Relaxed surfaces of Co3Si (Fm-3m)

Miller indices refer to the conventional cell with roughly a = 5.6 Å. A slab's termination, or an adsorbate's site, needn't be the most stable one. Unless it was free, the lattice is the bulk crystal's, which may come from another functional.

A (110) slab (18 Co and 6 Si atoms, net moment 27.3 μB), relaxed in r2SCAN:
24
Lattice="3.9195 0 0 0 5.543 0 0 0 23.8187" pbc="T T F"
Co 0 0 7.02
Si 0 2.771 6.981
Co 1.96 1.371 7.054
Co 1.96 4.172 7.054
Co 1.96 2.771 8.92
Si 1.96 0 8.967
Co 0 1.404 8.991
Co 0 4.139 8.991
Co 0 0 10.935
Co 1.96 1.394 10.915
Co 1.96 4.149 10.915
Si 0 2.771 10.961
Si 1.96 0 12.858
Co 0 1.377 12.903
Co 1.96 2.771 12.884
Co 0 4.166 12.903
Co 1.96 1.367 14.827
Co 1.96 4.176 14.827
Co 0 0 14.899
Si 0 2.771 14.852
Si 1.96 0 16.838
Co 0 1.4 16.765
Co 1.96 2.771 16.799
Co 0 4.143 16.765

A (331) slab (48 Co and 16 Si atoms, net moment 73.5 μB), relaxed in r2SCAN:
64
Lattice="7.8389 0 0 1.9597 8.5423 0 0 0 24.1931" pbc="T T F"
Si 3.916 2.549 7.181
Co 1.926 1.277 7.424
Co 5.909 1.282 7.434
Co 5.881 8.535 7.691
Co 1.955 8.445 7.769
Co 3.925 7.194 8.025
Co 7.831 7.184 8.025
Si 1.967 5.842 8.253
Si 5.867 5.842 8.315
Co 3.92 4.479 8.577
Co 7.831 4.481 8.617
Co 1.953 3.226 8.698
Co 5.88 3.224 8.724
Co 7.84 1.835 9.153
Co 3.92 1.793 9.353
Si 1.965 0.453 9.573
Si 5.88 0.46 9.59
Co 1.953 7.602 9.942
Co 5.884 7.641 9.905
Co 3.926 6.269 10.165
Co 7.829 6.262 10.164
Co 1.964 4.949 10.486
Co 5.872 4.932 10.547
Si 3.911 3.598 10.842
Si 7.846 3.577 10.814
Co 1.959 2.267 11.112
Co 5.872 2.279 11.126
Co 7.826 0.945 11.395
Co 3.909 0.891 11.522
Co 3.902 8.088 11.776
Co 7.849 8.094 11.783
Si 1.96 6.722 12.11
Si 5.879 6.766 12.083
Co 3.937 5.4 12.417
Co 7.829 5.393 12.41
Co 1.97 4.054 12.671
Co 5.892 4.001 12.798
Co 3.92 2.679 13.081
Co 7.846 2.666 13.067
Si 1.968 1.347 13.351
Si 5.872 1.368 13.379
Co 0.007 0.014 13.646
Co 5.875 8.539 13.707
Co 3.913 7.219 14.028
Co 7.849 7.226 14.029
Co 1.955 5.847 14.288
Co 5.886 5.885 14.251
Si 3.914 4.492 14.62
Si 7.838 4.485 14.603
Co 1.96 3.153 14.84
Co 5.878 3.111 15.041
Co 3.926 1.72 15.495
Co 7.838 1.721 15.469
Co 1.959 0.466 15.617
Co 5.887 0.465 15.576
Si 1.971 7.646 15.878
Si 5.872 7.645 15.94
Co 3.914 6.294 16.168
Co 7.847 6.303 16.168
Co 5.884 5.043 16.424
Co 1.958 4.953 16.502
Co 3.954 3.668 16.769
Co 7.809 3.664 16.759
Si 1.963 2.397 17.012

A (111) slab (24 Co and 8 Si atoms, net moment 35.7 μB), relaxed in r2SCAN with the first 10 atoms held:
32
Lattice="3.9195 0 0 0 6.7887 0 0 0 26.8209" pbc="T T F"
Co 0 2.263 11.81
Co 1.96 5.657 11.81
Co 1.96 1.131 12.61
Co 0 4.526 12.61
Si 0 0 13.41
Si 1.96 3.394 13.41
Co 0 2.263 14.211
Co 1.96 5.657 14.211
Co 1.96 1.131 15.011
Co 0 4.526 15.011
Si 0 2.203 7.237
Co 1.96 1.132 7.923
Co 0 4.532 7.906
Co 1.96 3.4 8.418
Co 0 6.771 8.496
Co 1.96 5.659 9.377
Co 0 2.266 9.518
Si 1.96 1.12 10.225
Si 0 4.536 10.209
Co 1.96 3.389 10.999
Co 0 6.788 11.019
Co 0 0.005 15.822
Co 1.96 3.395 15.802
Si 0 2.274 16.596
Si 1.96 5.647 16.612
Co 1.96 1.129 17.303
Co 0 4.524 17.444
Co 1.96 3.412 18.325
Co 0 6.783 18.403
Co 0 2.262 18.898
Co 1.96 5.651 18.915
Si 1.96 1.192 19.584

A (311) slab (42 Co and 14 Si atoms, net moment 63.4 μB), relaxed in r2SCAN:
56
Lattice="6.7887 0 0 2.2629 7.5052 0 0 0 25.7189" pbc="T T F"
Co 2.397 7.461 7.193
Co 4.628 0.658 7.498
Co 5.678 4.421 7.548
Si 2.288 1.345 7.929
Si 3.415 5.114 7.914
Co 6.785 2.043 8.274
Co 7.917 5.797 8.273
Co 4.454 2.733 8.496
Co 5.629 6.511 8.499
Co 2.27 3.408 9.088
Co 3.45 7.144 9.204
Si 5.673 0.336 9.528
Si 6.807 4.087 9.528
Co 3.404 1.014 9.986
Co 4.531 4.783 9.963
Co 1.127 1.731 10.328
Co 2.239 5.438 10.327
Co 5.641 2.387 10.752
Co 6.778 6.149 10.756
Si 3.408 3.074 11.153
Si 4.539 6.81 11.235
Co 0.003 0.001 11.61
Co 7.912 3.751 11.611
Co 4.533 0.682 12.03
Co 5.649 4.436 12.027
Co 2.264 1.377 12.447
Co 3.368 5.112 12.441
Si 6.789 2.047 12.859
Si 7.92 5.799 12.859
Co 4.525 2.716 13.272
Co 5.683 6.487 13.278
Co 2.256 3.412 13.689
Co 3.403 7.163 13.692
Co 5.665 0.342 14.107
Co 6.785 4.092 14.109
Si 4.512 4.789 14.484
Si 3.381 1.02 14.566
Co 1.148 1.706 14.967
Co 2.274 5.45 14.963
Co 5.662 2.363 15.391
Co 6.813 6.161 15.392
Co 3.385 3.08 15.733
Co 4.521 6.816 15.756
Si 6.77 0.007 16.191
Si 7.904 3.758 16.191
Co 5.602 4.455 16.515
Co 4.518 0.686 16.631
Co 2.334 1.361 17.223
Co 3.423 5.088 17.219
Co 6.793 2.051 17.445
Co 7.923 5.802 17.445
Si 4.5 2.748 17.79
Si 5.637 6.484 17.805
Co 2.161 3.436 18.221
Co 3.374 7.178 18.171
Co 6.655 4.138 18.526

A (110) slab (15 Co and 5 Si atoms, net moment 20.4 μB), relaxed in RPBE:
20
Lattice="3.9776 0 0 0 5.6252 0 0 0 21.9752" pbc="T T F"
Co 0 0 6.979
Si 0 2.813 7.001
Co 1.989 1.405 7.086
Co 1.989 4.22 7.086
Si 1.989 0 8.996
Co 0 1.4 9.013
Co 1.989 2.813 8.986
Co 0 4.225 9.013
Co 0 0 10.988
Co 1.989 1.403 10.988
Si 0 2.813 10.988
Co 1.989 4.222 10.988
Si 1.989 0 12.98
Co 0 1.4 12.962
Co 1.989 2.813 12.99
Co 0 4.225 12.962
Co 1.989 1.405 14.889
Co 1.989 4.22 14.889
Co 0 0 14.996
Si 0 2.813 14.974

A (110) slab with N added as an adsorbate (30 Co, 1 N and 10 Si atoms, net moment 38 μB), relaxed in RPBE with the first 24 atoms held:
41
Lattice="3.9776 5.6252 0 -3.9776 5.6252 0 0 0 21.9752" pbc="T T F"
Co 0 0 5.729
Co 0 5.625 5.729
Si 0 2.813 5.751
Co -1.989 4.22 5.836
Co 1.989 4.22 5.836
Co -1.989 7.031 5.836
Co 1.989 7.031 5.836
Si 0 8.438 5.751
Co -1.989 2.813 7.736
Co 1.989 2.813 7.736
Si -1.989 5.625 7.746
Si 1.989 5.625 7.746
Co 0 1.4 7.763
Co 0 4.225 7.763
Co 0 7.025 7.763
Co 0 9.85 7.763
Co 0 0 9.738
Si 0 2.813 9.738
Co -1.989 4.222 9.738
Co 1.989 4.222 9.738
Co 0 5.625 9.738
Co -1.989 7.029 9.738
Co 1.989 7.029 9.738
Si 0 8.438 9.738
Co 0.043 1.375 11.734
Co 1.984 2.862 11.713
Si -1.99 5.625 11.722
Si 1.991 5.625 11.701
Co 1.984 8.388 11.713
Co 0.043 9.875 11.734
Co -0.04 4.248 11.753
Co -0.04 7.002 11.753
Co 2.059 4.31 13.605
Co 2.059 6.941 13.605
Si 0.079 2.801 13.708
Si 0.079 8.45 13.708
Co -1.899 3.981 13.754
Co -3.758 5.625 13.842
Co -1.899 7.27 13.754
Co -0.04 5.625 13.861
N -1.925 5.625 14.451

A (110) slab with O added as an adsorbate (30 Co, 1 O and 10 Si atoms, net moment 40.5 μB), relaxed in RPBE with the first 24 atoms held:
41
Lattice="3.9776 5.6252 0 -3.9776 5.6252 0 0 0 21.9752" pbc="T T F"
Co 0 0 5.729
Co 0 5.625 5.729
Si 0 2.813 5.751
Co -1.989 4.22 5.836
Co 1.989 4.22 5.836
Co -1.989 7.031 5.836
Co 1.989 7.031 5.836
Si 0 8.438 5.751
Co -1.989 2.813 7.736
Co 1.989 2.813 7.736
Si -1.989 5.625 7.746
Si 1.989 5.625 7.746
Co 0 1.4 7.763
Co 0 4.225 7.763
Co 0 7.025 7.763
Co 0 9.85 7.763
Co 0 0 9.738
Si 0 2.813 9.738
Co -1.989 4.222 9.738
Co 1.989 4.222 9.738
Co 0 5.625 9.738
Co -1.989 7.029 9.738
Co 1.989 7.029 9.738
Si 0 8.438 9.738
Co -0.005 1.413 11.743
Co -0.003 4.222 11.702
Si -2.001 5.636 11.701
Si 1.995 5.628 11.737
Co 0.015 7.014 11.725
Co -1.989 8.426 11.721
Co 1.994 8.422 11.742
Co -0.001 9.874 11.724
Co -2.005 4.245 13.589
Co 2.001 4.183 13.629
Co -1.903 7.011 13.61
Co 0.009 5.558 13.742
Co 1.902 7.013 13.682
Si 0.002 8.471 13.705
Si 0.026 2.894 13.785
Co -0.004 11.212 13.853
O -0.45 1.6 14.831

A (110) slab with O added as an adsorbate (30 Co, 1 O and 10 Si atoms, net moment 40.9 μB), relaxed in RPBE with the first 24 atoms held:
41
Lattice="3.9776 5.6252 0 -3.9776 5.6252 0 0 0 21.9752" pbc="T T F"
Co 0 0 5.729
Co 0 5.625 5.729
Si 0 2.813 5.751
Co -1.989 4.22 5.836
Co 1.989 4.22 5.836
Co -1.989 7.031 5.836
Co 1.989 7.031 5.836
Si 0 8.438 5.751
Co -1.989 2.813 7.736
Co 1.989 2.813 7.736
Si -1.989 5.625 7.746
Si 1.989 5.625 7.746
Co 0 1.4 7.763
Co 0 4.225 7.763
Co 0 7.025 7.763
Co 0 9.85 7.763
Co 0 0 9.738
Si 0 2.813 9.738
Co -1.989 4.222 9.738
Co 1.989 4.222 9.738
Co 0 5.625 9.738
Co -1.989 7.029 9.738
Co 1.989 7.029 9.738
Si 0 8.438 9.738
Co 0 1.414 11.725
Co 0 4.229 11.696
Si -1.999 5.638 11.722
Si 1.999 5.638 11.722
Co 0 7.013 11.736
Co -1.991 8.415 11.734
Co 1.991 8.415 11.734
Co 0 9.865 11.725
Co -1.994 4.216 13.603
Co 1.994 4.216 13.603
Co -1.956 7.021 13.671
Co 1.956 7.021 13.671
Si 0 8.455 13.722
Si 0 2.978 13.787
Co 0 5.603 13.751
Co 0 11.154 13.837
O 0 1.589 14.802

A (110) slab with O added as an adsorbate (30 Co, 1 O and 10 Si atoms, net moment 40.4 μB), relaxed in RPBE with the first 24 atoms held:
41
Lattice="3.9776 5.6252 0 -3.9776 5.6252 0 0 0 21.9752" pbc="T T F"
Co 0 0 5.729
Co 0 5.625 5.729
Si 0 2.813 5.751
Co -1.989 4.22 5.836
Co 1.989 4.22 5.836
Co -1.989 7.031 5.836
Co 1.989 7.031 5.836
Si 0 8.438 5.751
Co -1.989 2.813 7.736
Co 1.989 2.813 7.736
Si -1.989 5.625 7.746
Si 1.989 5.625 7.746
Co 0 1.4 7.763
Co 0 4.225 7.763
Co 0 7.025 7.763
Co 0 9.85 7.763
Co 0 0 9.738
Si 0 2.813 9.738
Co -1.989 4.222 9.738
Co 1.989 4.222 9.738
Co 0 5.625 9.738
Co -1.989 7.029 9.738
Co 1.989 7.029 9.738
Si 0 8.438 9.738
Co 0.015 1.381 11.738
Co 1.984 2.813 11.729
Co -0.022 4.244 11.715
Si -1.99 5.625 11.693
Si 1.994 5.625 11.735
Co -0.022 7.006 11.715
Co 1.984 8.437 11.729
Co 0.015 9.869 11.738
Co 1.98 4.183 13.625
Co 1.98 7.068 13.625
Si -0.027 2.85 13.675
Co -1.992 4.273 13.678
Co -1.992 6.977 13.678
Si -0.027 8.4 13.675
Co 0.086 5.625 13.782
Co 3.903 5.625 13.87
O -2.495 5.625 14.91

A (110) slab (30 Co and 10 Si atoms, net moment 41.1 μB), relaxed in RPBE with the first 24 atoms held:
40
Lattice="3.9776 5.6252 0 -3.9776 5.6252 0 0 0 21.9752" pbc="T T F"
Co 0 0 5.729
Co 0 5.625 5.729
Si 0 2.813 5.751
Co -1.989 4.22 5.836
Co 1.989 4.22 5.836
Co -1.989 7.031 5.836
Co 1.989 7.031 5.836
Si 0 8.438 5.751
Co -1.989 2.813 7.736
Co 1.989 2.813 7.736
Si -1.989 5.625 7.746
Si 1.989 5.625 7.746
Co 0 1.4 7.763
Co 0 4.225 7.763
Co 0 7.025 7.763
Co 0 9.85 7.763
Co 0 0 9.738
Si 0 2.813 9.738
Co -1.989 4.222 9.738
Co 1.989 4.222 9.738
Co 0 5.625 9.738
Co -1.989 7.029 9.738
Co 1.989 7.029 9.738
Si 0 8.438 9.738
Co -0.001 1.399 11.716
Co 0 4.223 11.713
Si -1.99 5.624 11.731
Si 1.989 5.624 11.732
Co 0 7.023 11.715
Co -1.988 8.436 11.738
Co 1.988 8.436 11.74
Co -0.001 9.851 11.716
Co -1.989 4.219 13.638
Co 1.988 4.216 13.639
Co -1.987 7.027 13.641
Co 1.987 7.028 13.645
Co 0.001 0.003 13.748
Si 0 2.81 13.726
Co -0.002 5.623 13.748
Si 0 8.436 13.726
